Relaxed structures from a DFT study of Mg substituting for Al at the Σ3 (112)[1-10] symmetric tilt grain boundary in CsCl-type RuAl

They can include metastable forms and reference structures, such as a clean host or a free molecule. Learned potentials proposed many of the starting structures, and made any amorphous part.

A bicrystal and its third vector (Al87MgRu88), relaxed in r2SCAN:
176
Lattice="8.4373 5.1668 -0.0017 -8.4373 5.1668 -0.0017 0 -0.009 27.0848" pbc="T T T"
Al 1.053 0.949 -0.001
Ru -3.165 3.513 0.001
Ru 1.054 3.514 0
Ru 5.272 3.514 0.001
Al -3.165 6.115 0
Al 1.054 6.116 -0.001
Al 5.272 6.115 -0.001
Ru 1.054 8.681 0
Ru -5.275 5.132 1.257
Ru -1.055 5.132 1.257
Ru 3.164 5.132 1.255
Ru 7.381 5.132 1.257
Al -1.056 2.57 1.363
Al 3.163 2.57 1.362
Al -1.056 7.737 1.362
Al 3.163 7.736 1.361
Ru 1.054 1.678 2.455
Al -3.165 4.268 2.519
Al 1.054 4.267 2.518
Al 5.272 4.267 2.519
Ru -3.165 6.845 2.456
Ru 1.054 6.845 2.455
Ru 5.272 6.845 2.455
Al 1.053 9.434 2.518
Al -1.055 0.875 3.747
Ru -5.274 3.453 3.738
Ru -1.056 3.453 3.738
Ru 3.163 3.453 3.738
Al -5.274 6.042 3.743
Al -1.056 6.042 3.745
Al 3.163 6.042 3.745
Ru -1.056 8.62 3.738
Al -3.165 2.57 4.92
Al 1.053 2.571 4.921
Ru -7.383 5.162 4.934
Ru -3.165 5.162 4.933
Ru 1.054 5.162 4.932
Ru 5.272 5.161 4.934
Al -3.165 7.738 4.924
Al 1.054 7.738 4.921
Ru -1.056 1.738 6.169
Al -5.274 4.323 6.17
Al -1.056 4.323 6.17
Al 3.163 4.322 6.169
Ru -5.275 6.904 6.165
Ru -1.055 6.904 6.167
Ru 3.164 6.905 6.168
Al -1.056 9.489 6.169
Al 1.052 0.851 7.365
Ru -3.165 3.433 7.364
Ru 1.052 3.436 7.365
Ru 5.272 3.436 7.373
Al -3.165 6.017 7.364
Al 1.056 6.017 7.365
Al 5.272 6.016 7.363
Ru 1.056 8.602 7.365
Al -1.055 2.602 8.614
Al 3.161 2.601 8.609
Ru -5.275 5.177 8.601
Ru -1.054 5.177 8.603
Ru 3.166 5.177 8.602
Ru 7.379 5.177 8.602
Al -1.053 7.768 8.609
Al 3.163 7.769 8.612
Ru 1.054 1.719 9.797
Al -3.165 4.29 9.78
Al 1.045 4.299 9.786
Al 5.272 4.287 9.816
Ru -3.165 6.875 9.777
Ru 1.054 6.885 9.797
Ru 5.272 6.883 9.792
Al 1.062 9.466 9.786
Al -1.051 0.911 11.015
Al -5.267 6.08 11.027
Al -1.063 6.08 11.028
Al 3.159 6.078 11.014
Ru -5.273 3.494 11.081
Ru -1.057 3.494 11.081
Ru 3.122 3.508 11.061
Ru -1.014 8.675 11.061
Al -3.165 2.603 12.17
Al 1.045 2.595 12.178
Mg -3.165 7.778 12.239
Al 1.063 7.762 12.178
Ru -3.165 5.149 12.287
Ru -7.381 5.203 12.282
Ru 1.051 5.203 12.284
Ru 5.272 5.263 12.289
Ru -1.053 1.638 13.543
Al -5.289 4.193 13.548
Al -1.041 4.193 13.548
Al 3.15 4.196 13.537
Ru 3.16 6.804 13.541
Al -1.043 9.363 13.537
Ru -5.326 6.784 13.571
Ru -1.004 6.784 13.573
Ru -7.392 5.195 14.799
Ru -3.165 5.205 14.78
Ru 1.062 5.195 14.8
Ru 5.272 5.169 14.783
Al -3.165 2.579 14.901
Al 1.044 2.594 14.914
Al 1.064 7.761 14.914
Al -3.165 7.741 14.961
Ru -5.267 3.477 16.003
Ru -1.062 3.477 16.003
Ru 3.158 3.476 16.008
Ru -1.05 8.643 16.008
Al -1.062 0.886 16.064
Al -5.275 6.052 16.078
Al -1.055 6.052 16.08
Al 3.17 6.052 16.062
Ru 1.049 1.701 17.285
Al -3.165 4.281 17.291
Al 1.049 4.279 17.293
Al 5.272 4.279 17.299
Ru -3.165 6.864 17.303
Ru 1.059 6.868 17.285
Ru 5.272 6.868 17.28
Al 1.058 9.446 17.293
Al -1.058 2.583 18.471
Al 3.158 2.584 18.473
Ru -5.273 5.158 18.483
Ru -1.056 5.158 18.485
Ru 3.162 5.159 18.48
Ru 7.382 5.159 18.48
Al 3.165 7.75 18.469
Al -1.051 7.751 18.473
Al 1.054 0.833 19.719
Ru -3.165 3.416 19.718
Ru 1.052 3.417 19.718
Ru 5.272 3.416 19.72
Al -3.165 5.996 19.728
Al 1.054 5.999 19.719
Al 5.272 5.999 19.715
Ru 1.056 8.584 19.718
Ru -1.056 1.72 20.917
Al -5.273 4.304 20.918
Al -1.057 4.304 20.918
Al 3.163 4.305 20.913
Ru -5.275 6.887 20.916
Ru -1.055 6.887 20.917
Ru 3.164 6.886 20.915
Al -1.055 9.471 20.913
Al -3.165 2.554 22.163
Al 1.053 2.553 22.163
Ru -7.384 5.144 22.153
Ru -3.165 5.144 22.157
Ru 1.054 5.144 22.152
Ru 5.272 5.145 22.153
Al -3.165 7.72 22.164
Al 1.054 7.72 22.163
Al -1.055 0.858 23.34
Ru -5.274 3.436 23.349
Ru -1.056 3.436 23.349
Ru 3.163 3.436 23.347
Al -5.275 6.025 23.337
Al -1.055 6.025 23.339
Al 3.163 6.025 23.338
Ru -1.056 8.603 23.347
Ru 1.054 1.661 24.628
Al -3.165 4.249 24.569
Al 1.054 4.25 24.566
Al 5.272 4.25 24.568
Ru -3.165 6.827 24.629
Ru 1.054 6.827 24.628
Ru 5.273 6.827 24.628
Al 1.054 9.417 24.566
Al -1.056 2.552 25.724
Al 3.163 2.553 25.722
Al -1.055 7.719 25.722
Al 3.163 7.719 25.722
Ru -5.274 5.115 25.83
Ru -1.055 5.115 25.83
Ru 3.163 5.115 25.828
Ru 7.382 5.115 25.83

A bicrystal and its third vector (Al43MgRu44), relaxed in r2SCAN:
88
Lattice="4.2186 5.1668 -0.0045 -4.2186 5.1668 -0.0046 0.0002 -0.0239 27.0944" pbc="T T T"
Ru 1.054 3.517 0.001
Al -3.165 6.12 -0.003
Al 1.055 6.12 0
Ru 1.054 8.684 0.001
Ru -1.055 5.138 1.261
Ru 3.164 5.138 1.257
Al -1.055 2.575 1.367
Al -1.055 7.742 1.358
Ru 1.055 1.68 2.457
Al -3.164 4.269 2.522
Al 1.055 4.268 2.516
Ru 1.054 6.846 2.456
Ru -1.054 3.454 3.743
Al -1.056 6.044 3.741
Al 3.165 6.044 3.745
Ru -1.055 8.621 3.734
Al 1.054 2.571 4.923
Ru -3.164 5.161 4.937
Ru 1.055 5.16 4.93
Al 1.054 7.736 4.917
Ru -1.054 1.738 6.173
Al -1.053 4.324 6.175
Al 3.162 4.324 6.17
Ru -1.055 6.905 6.164
Ru 1.055 3.435 7.371
Al -3.164 6.014 7.361
Al 1.055 6.014 7.358
Ru 1.055 8.599 7.359
Al -1.057 2.601 8.614
Ru -1.047 5.177 8.6
Ru 3.156 5.177 8.605
Al -1.053 7.768 8.605
Ru 1.055 1.708 9.775
Al -3.164 4.292 9.773
Al 1.054 4.285 9.818
Ru 1.055 6.876 9.79
Al -1.064 6.085 11.02
Al 3.173 6.085 11.024
Ru -1.09 3.507 11.067
Ru -1.02 8.674 11.058
Mg 1.055 2.597 12.248
Al 1.054 7.757 12.176
Ru -3.164 5.14 12.287
Ru 1.055 5.248 12.294
Ru -1.098 1.585 13.582
Al -1.052 4.153 13.556
Al 3.162 4.153 13.552
Ru -1.012 6.751 13.573
Ru 1.055 5.141 14.799
Ru -3.164 5.176 14.777
Al 1.055 7.724 14.921
Al 1.055 2.546 14.969
Ru -1.06 3.445 16.024
Ru -1.049 8.612 16.014
Al -1.053 6.02 16.081
Al 3.163 6.02 16.086
Ru 1.055 1.666 17.312
Al -3.164 4.25 17.304
Al 1.055 4.248 17.309
Ru 1.055 6.837 17.297
Al -1.057 2.554 18.488
Ru -1.056 5.129 18.491
Ru 3.165 5.129 18.495
Al -1.052 7.721 18.479
Ru 1.055 3.386 19.733
Al -3.164 5.967 19.735
Al 1.055 5.969 19.731
Ru 1.055 8.554 19.73
Ru -1.056 1.692 20.934
Al -1.055 4.277 20.932
Al 3.164 4.277 20.927
Ru -1.054 6.859 20.925
Al 1.055 2.524 22.177
Ru -3.164 5.115 22.172
Ru 1.055 5.116 22.166
Al 1.055 7.692 22.176
Al -1.055 5.998 23.347
Ru -1.054 3.408 23.364
Al 3.164 5.998 23.352
Ru -1.055 8.575 23.355
Ru 1.055 1.633 24.64
Al -3.164 4.222 24.585
Al 1.055 4.223 24.58
Ru 1.054 6.8 24.64
Al -1.055 2.526 25.74
Al -1.055 7.693 25.731
Ru -1.055 5.089 25.845
Ru 3.164 5.089 25.84
